Relaxed structures from a DFT study of these cases:
- Al on In's site with added H near the interface of amorphous HfO2 on amorphous In2O3
- Al on In's site near the interface of amorphous HfO2 on amorphous In2O3

They can include metastable forms and reference structures, such as a clean host or a free molecule. Learned potentials proposed many of the starting structures, and made any amorphous part.

A periodic cell (AlHf40In51O158), relaxed in r2SCAN:
250
Lattice="11 0 0 0 11 0 0 0 26.2338" pbc="T T T"
O 10.89 9.495 0.03
Hf 7.726 8.144 0.223
Hf 5.584 5.482 0.314
O 9.53 7.163 0.287
O 5.837 9.484 0.275
O 10.982 4.576 0.411
O 3.89 6.449 0.513
O 1.065 0.839 0.594
In 1.809 5.688 0.554
In 9.847 0.246 0.658
O 7.729 0.889 0.766
O 2.709 3.678 1.005
O 2.785 9.67 1.141
In 5.722 0.352 1.413
In 4.315 8.284 1.4
In 0.75 2.928 1.458
O 3.771 1.274 1.609
O 6.479 7.188 1.611
O 8.677 9.355 1.679
O 9.906 1.99 1.932
In 10.738 8.325 1.913
In 7.917 2.859 2.028
O 5.553 4.634 2.108
O 1.522 7.222 2.079
In 2.111 0.158 2.467
O 6.074 2.041 2.657
In 4.168 3.087 2.703
O 0.979 4.719 2.917
O 8.187 4.702 3.14
O 0.195 10.19 3.105
O 1.357 1.948 3.335
O 5.652 10.18 3.267
O 4.301 7.468 3.403
In 7.561 9.253 3.389
In 6.347 6.061 3.452
In 10.142 5.359 3.636
In 2.344 6.416 3.794
O 10.066 7.465 3.774
In 10.274 1.453 3.992
O 8.223 1.972 4.061
O 3.453 4.516 4.183
O 7.226 7.609 4.489
O 2.694 10.559 4.522
In 6.307 0.964 4.593
O 4.291 2.03 4.662
In 1.546 3.572 4.718
O 10.373 3.453 4.806
In 4.25 9.057 4.852
O 7.928 10.491 4.996
In 0.804 9.608 5.065
In 8.115 3.728 5.238
O 2.243 8.034 5.261
O 6.313 5.095 5.378
O 1.241 5.567 5.562
O 9.187 5.479 5.707
In 8.989 7.52 5.713
O 10.8 0.57 5.801
In 4.75 3.751 5.829
In 3.156 0.903 6.151
O 6.666 2.477 6.193
O 5.113 10.763 6.186
O 1.655 2.48 6.531
O 10.363 8.952 6.479
O 4.628 7.975 6.64
In 9.06 10.67 6.697
In 10.742 4.764 6.973
In 2.577 6.725 6.983
O 4.144 5.239 7.231
In 5.986 6.364 7.179
O 7.569 7.901 7.198
O 4.168 2.371 7.461
O 1.801 0.005 7.615
Al 0.396 1.508 7.553
O 10.006 2.878 7.627
In 5.986 1.394 7.844
In 5.77 9.355 7.89
O 1.548 5.035 8.13
O 7.448 10.818 8.082
O 10.042 6.393 8.195
O 10.257 0.234 8.386
O 1.657 7.736 8.535
In 2.892 3.59 8.573
O 7.306 5.114 8.564
In 0.404 9.364 8.571
O 4.698 10.972 8.993
In 8.285 7.139 9.062
O 5.927 7.631 9.097
O 1.397 2.121 9.267
In 8.777 3.452 9.322
In 2.652 0.384 9.61
O 6.658 2.356 9.579
In 0.621 6.121 9.623
O 9.589 8.876 9.644
In 8.662 10.827 9.977
O 4.061 4.177 10.147
In 6.061 4.443 10.148
O 10.409 4.455 10.124
O 1.382 9.985 10.447
O 9.35 1.797 10.661
O 6.678 9.989 10.805
In 5.585 0.805 10.853
In 0.356 2.866 11.066
O 7.948 7.293 11.145
O 3.581 7.412 11.243
In 5.687 7.991 11.152
O 3.605 1.191 11.315
O 7.832 4.232 11.292
O 0.489 7.128 11.414
O 1.719 4.626 11.578
O 5.754 5.883 11.695
In 9.712 8.259 11.779
In 3.678 5.395 11.932
In 2.014 8.585 11.855
O 9.046 10.269 12.038
In 8.287 2.577 12.44
O 6.74 1.171 12.491
O 0.958 1.572 12.726
In 7.684 5.848 12.71
O 10.236 3.656 12.897
In 0.233 5.48 12.892
In 3.022 2.276 13.043
O 4.484 3.697 13.109
O 5.847 8.655 13.177
In 7.208 10.241 13.207
O 0.222 9.033 13.264
In 10.502 10.984 13.31
O 9.517 6.781 13.371
O 3.137 9.076 13.542
O 9.269 1.542 14.02
O 7.217 3.478 14.174
O 1.626 3.892 14.246
O 3.994 6.083 14.154
O 3.657 1.023 14.592
Hf 0.127 2.643 14.604
O 6.739 6.017 14.558
O 0.798 6.421 14.695
Hf 4.535 8.089 14.705
O 8.757 9.282 14.663
Hf 5.415 4.322 14.793
In 2.256 10.435 14.813
O 6.901 0.345 15.138
O 0.508 0.538 15.133
Hf 10.456 8.011 15.098
Hf 2.441 5.504 15.507
Hf 7.945 2.201 15.617
O 9.693 3.626 15.659
O 1.207 8.822 15.704
O 6.186 8.422 15.833
O 3.614 3.865 15.934
O 3.869 9.756 16.072
Hf 4.934 0.625 16.182
O 5.911 2.602 16.259
O 9.254 6.531 16.253
O 3.35 7.184 16.323
Hf 7.17 6.834 16.426
Hf 8.092 10.063 16.468
O 9.141 0.824 16.596
O 0.899 2.44 16.613
O 5.721 5.365 16.697
O 10.06 9.374 16.893
Hf 9.409 4.739 17.286
Hf 0.092 0.758 17.398
O 1.744 5.063 17.361
Hf 2.283 8.527 17.372
O 8.048 3.234 17.477
O 6.259 10.715 17.471
O 3.672 1.172 17.623
Hf 2.581 3.127 17.638
O 7.85 8.368 17.753
O 1.535 10.418 17.865
Hf 6.251 3.992 17.995
O 0.676 7.491 18.134
O 7.665 5.621 18.24
O 4.41 3.448 18.554
O 10.618 4.452 18.793
Hf 9.926 8.62 18.799
O 8.493 10.373 18.827
O 10.09 1.552 19.045
O 1.508 1.669 18.962
Hf 6.584 9.673 19.115
O 3.179 9.037 19.196
Hf 2.932 0.153 19.363
Hf 1.22 5.827 19.364
O 5.851 7.837 19.375
O 2.138 3.892 19.633
O 3.164 6.258 19.582
O 9.079 7.183 19.902
O 4.973 10.718 19.905
Hf 0.25 2.922 20.133
O 6.153 4.461 20.081
Hf 7.162 6.395 20.206
O 10.52 9.887 20.245
Hf 8.954 0.588 20.433
Hf 4.102 3.67 20.52
Hf 4.041 7.668 20.509
O 7.219 1.788 20.602
O 0.533 7.405 20.66
O 3.686 1.701 20.779
O 7.191 10.233 21.065
O 0.298 4.902 21.191
O 1.948 10.742 21.216
O 8.441 5.128 21.3
O 9.594 2.478 21.351
Hf 5.627 0.771 21.525
O 5.496 6.64 21.508
Hf 0.865 9.088 21.728
Hf 7.463 3.48 21.835
Hf 9.92 6.523 21.837
O 1.103 2.455 21.997
O 3.206 4.71 21.989
O 7.816 7.588 21.995
O 2.81 8.057 22.055
O 5.385 2.848 22.151
O 9.341 0.108 22.381
O 10.03 8.515 22.643
O 4.277 10.927 22.741
Hf 2.481 1.051 22.826
Hf 8.057 9.546 22.885
Hf 1.331 4.436 23.021
O 6.478 4.77 23.212
O 0.666 6.45 23.217
Hf 10.244 1.772 23.293
Hf 6.503 6.793 23.375
O 6.806 0.308 23.542
O 8.222 2.766 23.525
Hf 4.456 4.382 23.616
O 6.171 8.823 23.647
O 0.827 0.588 23.837
O 3.007 2.808 23.821
O 1.174 9.03 23.825
O 9.229 6.274 23.902
O 10.768 3.641 24.008
O 4.579 6.42 23.976
Hf 2.643 7.301 24.013
O 2.508 5.218 24.517
Hf 5.045 10.3 24.547
Hf 10.485 7.865 24.689
O 8.596 9.006 24.805
O 3.15 0.417 24.881
O 3.541 8.901 24.935
O 9.373 1.112 25.039
Hf 7.443 1.75 25.104
In 9.407 4.729 25.315
O 6.914 6.556 25.416
O 4.982 3.87 25.515
O 5.493 1.125 25.598
O 1.29 7.373 25.614
Hf 1.794 10.076 25.569
In 3.54 2.235 25.886
O 7.837 3.603 26.195

A periodic cell (AlHf40In51O158, charge -1, net moment 1 μB), relaxed in r2SCAN:
250
Lattice="11 0 0 0 11 0 0 0 26.2338" pbc="T T T"
O 10.886 9.494 0.01
O 9.53 7.13 0.244
Hf 7.72 8.135 0.22
Hf 5.606 5.476 0.346
O 5.843 9.468 0.253
O 0.025 4.568 0.401
O 3.913 6.45 0.494
O 1.075 0.84 0.589
In 1.83 5.698 0.56
In 9.863 0.256 0.658
O 7.753 0.873 0.753
O 2.732 3.681 1.009
O 2.791 9.672 1.116
In 5.752 0.347 1.407
In 4.317 8.282 1.412
In 0.77 2.942 1.491
O 3.795 1.268 1.603
O 6.507 7.162 1.612
O 8.69 9.326 1.655
O 9.917 1.991 1.944
In 10.748 8.323 1.902
In 7.953 2.905 2.078
O 5.573 4.621 2.131
O 1.533 7.228 2.073
In 2.129 0.155 2.463
O 6.121 2.036 2.637
In 4.189 3.072 2.713
O 1.013 4.733 2.935
O 8.287 4.806 2.955
O 0.198 10.201 3.079
O 5.689 10.182 3.243
O 1.385 1.947 3.343
O 4.279 7.467 3.379
In 7.578 9.242 3.373
In 6.522 5.971 3.457
In 10.165 5.362 3.67
In 2.361 6.395 3.793
O 10.091 7.51 3.781
In 10.291 1.452 4.003
O 8.252 2.065 4.129
O 3.474 4.479 4.213
O 7.189 7.621 4.497
O 2.71 10.512 4.485
In 6.366 0.965 4.574
O 4.341 1.989 4.636
O 10.426 3.447 4.802
In 1.56 3.565 4.763
In 4.267 9.005 4.843
O 8.019 10.512 4.949
In 0.804 9.537 5.018
O 2.249 8.002 5.269
O 6.417 5.023 5.407
In 8.265 3.617 5.594
O 1.257 5.552 5.596
O 9.229 5.541 5.669
In 8.969 7.566 5.692
O 10.863 0.527 5.797
In 4.805 3.711 5.824
In 3.243 0.838 6.091
O 6.628 2.393 6.222
O 5.149 10.676 6.161
O 1.676 2.391 6.538
O 10.379 8.941 6.504
O 4.618 7.905 6.641
In 9.085 10.679 6.704
In 10.709 4.868 7.05
In 2.609 6.688 6.993
O 4.165 5.173 7.243
In 5.996 6.329 7.157
O 7.555 7.908 7.199
O 4.17 2.306 7.446
O 9.422 3.185 7.391
Al 0.641 1.206 7.482
O 1.914 10.858 7.575
In 5.989 1.359 7.885
In 5.775 9.322 7.857
O 1.546 4.978 8.134
O 7.479 10.811 8.107
O 10.073 6.474 8.312
O 10.33 0.242 8.358
In 2.892 3.522 8.541
O 7.237 5.172 8.6
O 1.705 7.665 8.585
In 0.37 9.228 8.577
O 4.721 10.929 9.015
In 8.25 7.166 9.085
O 5.927 7.657 9.126
O 1.412 2.013 9.217
In 8.658 3.484 9.317
In 2.68 0.289 9.614
O 6.588 2.38 9.618
In 0.696 6.037 9.705
O 9.548 8.91 9.666
O 10.437 4.328 9.953
In 8.658 10.842 9.984
O 3.998 4.148 10.168
In 5.993 4.473 10.159
O 1.348 9.944 10.438
O 9.301 1.801 10.64
In 5.575 0.82 10.877
O 6.664 10.005 10.89
In 0.324 2.808 11.011
O 7.913 7.314 11.179
In 5.65 8.008 11.167
O 3.583 1.136 11.334
O 7.809 4.265 11.288
O 3.547 7.41 11.264
O 0.436 7.136 11.437
O 1.645 4.695 11.514
O 5.71 5.889 11.72
In 9.678 8.271 11.797
In 3.63 5.393 11.939
In 1.977 8.577 11.875
O 9.036 10.289 12.054
In 8.265 2.599 12.429
O 6.712 1.208 12.527
O 0.942 1.58 12.712
In 7.646 5.866 12.726
O 10.218 3.657 12.856
In 0.2 5.486 12.919
In 3.016 2.244 13.031
O 4.441 3.699 13.116
O 5.824 8.652 13.204
In 7.179 10.253 13.193
O 0.196 9.04 13.286
In 10.485 10.995 13.32
O 9.486 6.786 13.397
O 3.115 9.072 13.555
O 9.253 1.567 14.017
O 7.198 3.514 14.175
O 1.593 3.927 14.218
O 3.968 6.083 14.163
O 3.64 1.023 14.6
Hf 0.109 2.659 14.589
O 6.698 6.044 14.573
O 0.771 6.435 14.715
Hf 4.519 8.089 14.714
O 8.729 9.289 14.672
Hf 5.384 4.338 14.797
In 2.239 10.437 14.821
O 6.885 0.357 15.144
O 0.497 0.556 15.127
Hf 10.433 8.028 15.11
Hf 2.415 5.515 15.513
Hf 7.925 2.216 15.603
O 9.683 3.651 15.644
O 1.19 8.833 15.713
O 3.584 3.871 15.93
O 6.154 8.432 15.863
O 3.85 9.763 16.084
Hf 4.92 0.63 16.187
O 5.89 2.613 16.253
O 9.231 6.545 16.261
O 3.327 7.187 16.333
Hf 7.146 6.847 16.439
Hf 8.078 10.083 16.471
O 9.129 0.845 16.587
O 0.887 2.455 16.601
O 5.696 5.371 16.705
O 10.049 9.397 16.891
Hf 9.395 4.75 17.281
Hf 0.08 0.774 17.394
O 1.722 5.069 17.363
Hf 2.268 8.537 17.377
O 8.034 3.245 17.461
O 6.246 10.732 17.478
O 3.662 1.182 17.627
Hf 2.564 3.138 17.643
O 7.845 8.383 17.752
O 1.519 10.432 17.866
Hf 6.237 3.998 17.995
O 0.656 7.5 18.129
O 7.65 5.627 18.239
O 4.395 3.458 18.551
O 10.601 4.461 18.789
Hf 9.914 8.632 18.797
O 8.484 10.39 18.818
O 10.081 1.565 19.038
O 1.497 1.685 18.954
Hf 6.576 9.682 19.116
O 3.167 9.055 19.193
Hf 2.924 0.164 19.368
Hf 1.204 5.838 19.365
O 5.842 7.843 19.356
O 2.129 3.906 19.632
O 3.143 6.286 19.564
O 9.064 7.197 19.895
O 4.965 10.716 19.916
Hf 0.241 2.935 20.133
O 6.14 4.465 20.077
Hf 7.152 6.402 20.207
O 10.508 9.9 20.239
Hf 8.948 0.598 20.431
Hf 4.097 3.668 20.524
Hf 4.033 7.682 20.499
O 7.21 1.794 20.593
O 0.518 7.417 20.651
O 3.675 1.705 20.775
O 7.193 10.237 21.056
O 0.289 4.912 21.184
O 1.933 10.757 21.21
O 9.588 2.486 21.343
O 8.435 5.131 21.284
Hf 5.631 0.77 21.54
O 5.488 6.656 21.491
Hf 0.857 9.098 21.724
Hf 7.455 3.485 21.832
Hf 9.908 6.53 21.836
O 1.098 2.471 21.992
O 3.2 4.714 21.98
O 7.808 7.59 21.989
O 2.797 8.071 22.037
O 5.378 2.847 22.147
O 9.337 0.119 22.377
O 10.023 8.524 22.631
O 4.263 10.931 22.736
Hf 2.476 1.064 22.828
Hf 8.052 9.556 22.885
Hf 1.322 4.446 23.022
O 6.465 4.781 23.188
O 0.667 6.462 23.203
Hf 10.235 1.79 23.295
Hf 6.49 6.803 23.372
O 6.793 0.312 23.519
O 8.206 2.753 23.508
Hf 4.447 4.395 23.621
O 6.162 8.831 23.627
O 0.821 0.605 23.831
O 3.003 2.818 23.821
O 1.168 9.044 23.813
O 9.231 6.278 23.884
O 4.563 6.439 23.936
O 10.748 3.666 23.997
Hf 2.636 7.313 24.001
O 2.509 5.227 24.506
Hf 5.045 10.306 24.544
Hf 10.484 7.876 24.679
O 8.588 9.002 24.793
O 3.152 0.429 24.875
O 3.537 8.914 24.909
O 9.38 1.126 25.035
Hf 7.452 1.776 25.127
In 9.42 4.783 25.362
O 6.903 6.55 25.401
O 4.994 3.882 25.509
O 5.505 1.127 25.592
O 1.293 7.378 25.601
Hf 1.796 10.085 25.568
In 3.551 2.24 25.894
O 7.853 3.605 26.19

A periodic cell (AlHf40In51O158), relaxed in r2SCAN:
250
Lattice="11 0 0 0 11 0 0 0 26.2338" pbc="T T T"
O 10.896 9.508 0.019
Hf 7.731 8.141 0.218
Hf 5.639 5.466 0.35
O 9.541 7.151 0.257
O 5.844 9.47 0.277
O 0.027 4.578 0.411
In 1.844 5.698 0.534
O 3.938 6.432 0.501
O 1.082 0.854 0.594
In 9.866 0.265 0.653
O 7.758 0.896 0.762
O 2.742 3.686 1.014
O 2.788 9.681 1.119
In 5.758 0.351 1.413
In 4.303 8.28 1.379
In 0.78 2.948 1.488
O 3.805 1.274 1.609
O 6.551 7.149 1.624
O 8.697 9.35 1.658
O 9.932 1.993 1.949
In 10.758 8.326 1.893
In 7.963 2.886 2.079
O 5.59 4.616 2.141
O 1.54 7.224 2.063
In 2.136 0.163 2.46
O 6.128 2.033 2.657
In 4.198 3.077 2.714
O 1.024 4.734 2.942
O 8.293 4.757 3.031
O 0.217 10.2 3.094
O 1.402 1.953 3.348
O 5.706 10.192 3.265
O 4.28 7.489 3.359
In 7.585 9.229 3.365
In 6.541 5.967 3.458
In 10.184 5.366 3.678
In 2.375 6.398 3.779
O 10.079 7.51 3.766
In 10.318 1.451 4
O 8.275 2.022 4.136
O 3.484 4.492 4.213
O 7.186 7.621 4.504
O 2.73 10.517 4.488
In 6.38 0.957 4.577
O 4.342 2.002 4.639
O 10.435 3.445 4.806
In 1.569 3.574 4.765
In 4.285 9.014 4.827
In 0.829 9.545 5.026
O 8.021 10.471 4.968
O 2.265 8.002 5.261
O 6.425 5.033 5.412
In 8.276 3.625 5.555
O 1.256 5.56 5.59
O 9.246 5.551 5.675
In 8.975 7.573 5.683
O 10.882 0.523 5.794
In 4.815 3.722 5.82
In 3.256 0.85 6.086
O 6.636 2.403 6.204
O 5.167 10.698 6.162
O 1.686 2.392 6.536
O 10.395 8.937 6.496
O 4.641 7.929 6.625
In 9.104 10.681 6.699
In 2.61 6.685 6.981
In 10.707 4.866 7.062
O 4.175 5.194 7.228
In 6.005 6.345 7.151
O 7.574 7.914 7.201
O 4.18 2.323 7.44
O 9.401 3.193 7.374
Al 0.663 1.196 7.481
O 1.936 10.854 7.556
In 5.795 9.334 7.848
In 5.999 1.369 7.865
O 1.558 4.976 8.12
O 7.492 10.825 8.09
O 10.347 0.232 8.349
O 10.088 6.476 8.328
In 2.89 3.514 8.543
O 7.235 5.184 8.592
O 1.715 7.656 8.571
In 0.369 9.206 8.578
O 4.733 10.938 8.992
In 8.26 7.164 9.085
O 5.928 7.669 9.112
O 1.423 1.996 9.207
In 8.657 3.485 9.306
In 2.692 0.274 9.599
O 6.589 2.388 9.598
In 0.72 6.019 9.713
O 9.547 8.914 9.657
O 10.464 4.294 9.904
In 8.662 10.842 9.981
O 4.001 4.154 10.156
In 5.994 4.48 10.152
O 1.368 9.926 10.411
O 9.291 1.802 10.62
In 5.583 0.826 10.859
O 6.674 10.017 10.855
In 0.317 2.79 11.013
O 7.914 7.318 11.171
In 5.654 8.01 11.154
O 3.592 1.137 11.308
O 7.817 4.272 11.267
O 3.548 7.413 11.251
O 0.433 7.138 11.425
O 1.646 4.708 11.492
O 5.713 5.893 11.709
In 9.68 8.275 11.795
In 3.632 5.399 11.937
In 1.978 8.576 11.877
O 9.04 10.294 12.04
In 8.268 2.609 12.419
O 6.715 1.216 12.507
O 0.947 1.582 12.714
In 7.647 5.869 12.723
O 10.221 3.663 12.831
In 0.207 5.491 12.92
In 3.02 2.238 13.014
O 4.436 3.702 13.103
O 5.832 8.667 13.178
In 7.179 10.267 13.183
O 0.213 9.035 13.272
O 9.486 6.79 13.391
In 10.427 10.954 13.405
O 3.129 9.078 13.544
O 9.255 1.587 14.01
O 7.201 3.525 14.159
O 1.586 3.956 14.204
O 3.971 6.094 14.15
O 3.65 1.029 14.585
Hf 0.119 2.668 14.576
O 6.691 6.056 14.564
O 8.782 9.359 14.636
O 0.777 6.45 14.711
Hf 4.534 8.102 14.707
Hf 5.384 4.345 14.789
In 2.251 10.446 14.809
O 6.892 0.369 15.131
O 0.51 0.568 15.133
Hf 10.445 8.031 15.114
Hf 2.423 5.529 15.508
Hf 7.931 2.229 15.598
O 9.688 3.661 15.63
O 1.199 8.849 15.704
O 6.197 8.459 15.824
O 3.586 3.881 15.917
O 3.867 9.771 16.07
Hf 4.927 0.642 16.181
O 5.896 2.626 16.242
O 9.225 6.553 16.247
O 3.341 7.204 16.321
Hf 7.149 6.856 16.438
Hf 8.081 10.09 16.465
O 9.138 0.851 16.578
O 0.894 2.475 16.59
O 5.7 5.379 16.698
O 10.041 9.375 16.878
Hf 9.401 4.758 17.273
Hf 0.09 0.799 17.395
O 1.734 5.085 17.359
Hf 2.274 8.551 17.372
O 8.042 3.254 17.454
O 6.255 10.746 17.471
O 3.665 1.192 17.617
Hf 2.57 3.152 17.639
O 7.838 8.392 17.749
O 1.517 10.443 17.862
Hf 6.244 4.008 17.992
O 0.665 7.512 18.12
O 7.656 5.636 18.235
O 4.401 3.468 18.546
O 10.608 4.474 18.782
Hf 9.921 8.642 18.798
O 8.494 10.399 18.811
O 1.5 1.7 18.945
O 10.083 1.582 19.037
Hf 6.583 9.695 19.113
O 3.173 9.07 19.184
Hf 2.929 0.178 19.363
Hf 1.21 5.851 19.36
O 5.846 7.858 19.355
O 2.134 3.919 19.63
O 3.15 6.298 19.562
O 9.066 7.211 19.894
O 4.971 10.731 19.91
Hf 0.244 2.95 20.132
O 6.145 4.478 20.074
Hf 7.156 6.414 20.204
O 10.513 9.915 20.238
Hf 8.954 0.609 20.43
Hf 4.102 3.684 20.52
Hf 4.037 7.698 20.494
O 7.217 1.807 20.596
O 0.519 7.432 20.643
O 3.682 1.719 20.772
O 7.2 10.25 21.055
O 0.292 4.924 21.182
O 1.939 10.771 21.207
O 9.594 2.497 21.346
O 8.438 5.145 21.285
Hf 5.634 0.786 21.532
O 5.492 6.669 21.487
Hf 0.861 9.112 21.719
Hf 7.461 3.498 21.834
Hf 9.913 6.543 21.834
O 1.103 2.482 21.992
O 3.205 4.725 21.982
O 7.814 7.601 21.994
O 2.802 8.09 22.032
O 5.383 2.862 22.146
O 9.343 0.13 22.378
O 10.029 8.535 22.632
O 4.272 10.944 22.738
Hf 2.482 1.077 22.826
Hf 8.06 9.567 22.885
Hf 1.329 4.457 23.018
O 6.469 4.795 23.193
O 0.681 6.476 23.196
Hf 10.243 1.799 23.294
Hf 6.484 6.818 23.367
O 6.803 0.329 23.528
O 8.216 2.778 23.518
Hf 4.452 4.405 23.62
O 6.171 8.847 23.636
O 0.83 0.616 23.836
O 3.01 2.828 23.823
O 1.174 9.057 23.812
O 9.252 6.286 23.893
O 4.559 6.451 23.928
O 10.763 3.672 24.003
Hf 2.639 7.326 23.991
O 2.511 5.237 24.513
Hf 5.051 10.32 24.542
Hf 10.491 7.885 24.677
O 8.601 9.016 24.797
O 3.16 0.44 24.877
O 3.543 8.921 24.919
O 9.382 1.141 25.038
Hf 7.455 1.787 25.122
In 9.43 4.775 25.352
O 6.904 6.568 25.398
O 5.005 3.885 25.51
O 5.512 1.131 25.603
O 1.3 7.39 25.601
Hf 1.799 10.099 25.56
In 3.559 2.248 25.892
O 7.85 3.628 26.207

A periodic cell (AlHf40In51O158), relaxed in HSE06:
250
Lattice="11 0 0 0 11 0 0 0 26.2338" pbc="T T T"
O 10.877 9.505 0.035
O 9.532 7.158 0.289
Hf 7.729 8.111 0.256
O 5.78 9.444 0.323
O 0.025 4.532 0.411
Hf 5.633 5.477 0.381
In 1.824 5.659 0.535
O 3.921 6.418 0.498
O 1.049 0.869 0.602
In 9.844 0.253 0.664
O 7.749 0.867 0.763
O 2.73 3.663 1.023
O 2.71 9.713 1.103
In 4.167 8.289 1.32
In 5.75 0.339 1.433
In 0.767 2.925 1.506
O 3.803 1.274 1.63
O 6.603 7.054 1.615
O 8.68 9.347 1.683
In 10.776 8.317 1.907
O 9.923 1.952 1.985
O 1.548 7.191 2.047
In 7.975 2.867 2.088
O 5.587 4.616 2.171
In 2.115 0.171 2.469
O 6.142 2.029 2.649
In 4.207 3.085 2.719
O 1.015 4.715 2.949
O 8.334 4.728 3.03
O 0.265 10.138 3.114
O 4.229 7.578 3.3
O 5.74 10.239 3.312
O 1.378 1.945 3.363
In 6.631 5.945 3.449
In 7.603 9.281 3.401
In 10.203 5.353 3.701
In 2.384 6.411 3.773
O 10.107 7.474 3.757
In 10.309 1.483 4.046
O 8.278 2.056 4.161
O 3.465 4.52 4.209
O 7.242 7.626 4.465
O 2.76 10.532 4.5
In 6.394 1.001 4.584
O 4.347 2.068 4.636
O 10.448 3.452 4.848
In 1.575 3.581 4.769
In 4.3 9.043 4.795
O 8.063 10.508 4.987
In 0.873 9.554 5.051
O 2.287 7.99 5.272
O 6.431 5.076 5.407
In 8.274 3.652 5.578
O 1.24 5.557 5.596
O 9.257 5.56 5.683
In 9.003 7.574 5.662
O 10.896 0.507 5.794
In 4.811 3.786 5.817
In 3.293 0.89 6.073
O 6.625 2.467 6.186
O 5.223 10.813 6.166
O 1.696 2.377 6.521
O 10.423 8.922 6.491
O 4.736 8.036 6.575
In 9.137 10.656 6.721
In 2.566 6.665 6.974
In 10.701 4.869 7.081
In 6.015 6.406 7.133
O 4.185 5.291 7.188
O 7.625 7.924 7.195
O 4.194 2.395 7.427
O 9.367 3.239 7.392
Al 0.711 1.158 7.469
O 1.998 10.852 7.522
In 6.009 1.394 7.81
In 5.846 9.381 7.824
O 1.555 4.953 8.13
O 7.529 10.857 8.1
O 10.403 0.198 8.343
O 10.085 6.442 8.382
In 2.871 3.489 8.566
O 7.214 5.221 8.596
O 1.689 7.624 8.56
In 0.365 9.177 8.604
O 4.765 10.961 8.936
In 8.259 7.168 9.086
O 5.947 7.72 9.091
O 1.457 1.962 9.209
In 8.663 3.486 9.327
O 6.594 2.409 9.548
In 2.727 0.237 9.559
In 0.72 5.987 9.741
O 9.551 8.921 9.681
O 10.488 4.242 9.914
In 8.677 10.829 10.015
In 5.989 4.488 10.126
O 4.002 4.148 10.15
O 1.426 9.891 10.375
O 9.28 1.786 10.621
In 5.634 0.836 10.768
O 6.665 10.015 10.838
In 0.329 2.768 11.038
In 5.634 7.997 11.129
O 3.66 1.07 11.246
O 7.913 7.313 11.168
O 7.797 4.256 11.267
O 3.542 7.412 11.263
O 0.413 7.15 11.426
O 1.64 4.766 11.497
O 5.706 5.889 11.683
In 9.665 8.265 11.819
In 3.628 5.399 11.93
In 1.956 8.563 11.871
O 8.983 10.268 12.092
In 8.263 2.599 12.418
O 6.688 1.231 12.464
O 1.09 1.726 12.722
In 7.635 5.867 12.703
O 10.204 3.659 12.824
In 3.137 2.142 12.934
In 0.208 5.488 12.948
O 4.397 3.709 13.104
In 7.07 10.28 13.13
O 5.784 8.665 13.15
O 0.165 9.012 13.304
O 9.474 6.756 13.391
O 3.086 9.072 13.534
In 10.156 10.773 13.716
O 9.244 1.594 14.007
O 7.168 3.461 14.166
O 3.971 6.091 14.165
O 1.484 4.081 14.27
Hf 0.14 2.661 14.523
O 3.667 0.992 14.568
O 6.706 5.996 14.554
O 0.786 6.497 14.725
Hf 4.492 8.101 14.705
O 8.765 9.339 14.658
Hf 5.374 4.324 14.79
In 2.226 10.446 14.777
O 6.879 0.334 15.122
O 0.505 0.567 15.109
Hf 10.447 7.972 15.151
Hf 2.416 5.526 15.517
Hf 7.925 2.206 15.606
O 9.672 3.6 15.647
O 1.165 8.892 15.724
O 6.179 8.416 15.789
O 3.572 3.871 15.917
O 3.835 9.77 16.06
Hf 4.911 0.624 16.189
O 5.883 2.597 16.257
O 9.197 6.502 16.254
O 3.315 7.226 16.317
Hf 7.127 6.821 16.434
Hf 8.044 10.051 16.493
O 9.138 0.794 16.559
O 0.913 2.458 16.567
O 5.689 5.346 16.689
O 9.985 9.284 16.892
Hf 9.379 4.712 17.272
Hf 0.09 0.822 17.401
O 1.739 5.077 17.372
Hf 2.252 8.568 17.368
O 8.018 3.218 17.467
O 6.234 10.717 17.474
O 3.642 1.168 17.62
Hf 2.561 3.148 17.638
O 7.774 8.361 17.757
O 1.468 10.441 17.904
Hf 6.225 3.982 17.995
O 0.655 7.5 18.114
O 7.628 5.604 18.238
O 4.388 3.439 18.56
O 10.601 4.454 18.772
Hf 9.913 8.615 18.828
O 8.474 10.367 18.815
O 1.489 1.708 18.942
O 10.072 1.567 19.039
Hf 6.56 9.677 19.129
O 3.165 9.076 19.178
Hf 2.91 0.174 19.379
Hf 1.196 5.84 19.352
O 5.819 7.852 19.385
O 2.125 3.914 19.636
O 3.119 6.309 19.572
O 9.017 7.206 19.91
O 4.96 10.725 19.928
Hf 0.232 2.943 20.137
O 6.122 4.457 20.08
Hf 7.125 6.393 20.218
O 10.482 9.908 20.26
Hf 8.949 0.582 20.44
Hf 4.087 3.663 20.531
Hf 4.007 7.701 20.502
O 7.211 1.79 20.627
O 0.459 7.435 20.622
O 3.66 1.7 20.796
O 7.192 10.233 21.065
O 0.27 4.909 21.174
O 1.914 10.757 21.219
O 8.415 5.127 21.292
O 9.6 2.455 21.353
O 5.457 6.662 21.487
Hf 5.633 0.766 21.553
Hf 0.831 9.097 21.734
Hf 9.889 6.527 21.845
Hf 7.429 3.49 21.855
O 1.099 2.473 21.996
O 3.193 4.702 21.987
O 7.789 7.568 22.031
O 2.76 8.095 22.033
O 5.369 2.844 22.153
O 9.326 0.105 22.393
O 10.002 8.506 22.647
Hf 2.485 1.079 22.822
O 4.259 10.938 22.755
Hf 8.04 9.546 22.905
Hf 1.318 4.447 23.006
O 6.432 4.796 23.192
O 0.694 6.47 23.153
Hf 10.233 1.775 23.298
Hf 6.416 6.823 23.375
O 6.783 0.315 23.541
O 8.206 2.762 23.526
Hf 4.421 4.399 23.642
O 6.137 8.851 23.637
O 0.834 0.602 23.843
O 3.007 2.819 23.835
O 1.13 9.04 23.833
O 9.297 6.243 23.928
O 4.504 6.452 23.918
O 10.761 3.644 23.995
Hf 2.588 7.318 23.998
O 2.487 5.219 24.508
Hf 5.021 10.311 24.564
Hf 10.462 7.866 24.701
O 8.571 8.983 24.809
O 3.157 0.458 24.888
O 3.488 8.929 24.935
O 9.376 1.12 25.044
Hf 7.451 1.762 25.133
In 9.445 4.713 25.346
O 6.865 6.576 25.388
O 5.004 3.885 25.525
Hf 1.748 10.152 25.537
O 5.509 1.11 25.624
O 1.253 7.322 25.597
In 3.573 2.248 25.91
O 7.878 3.59 26.218
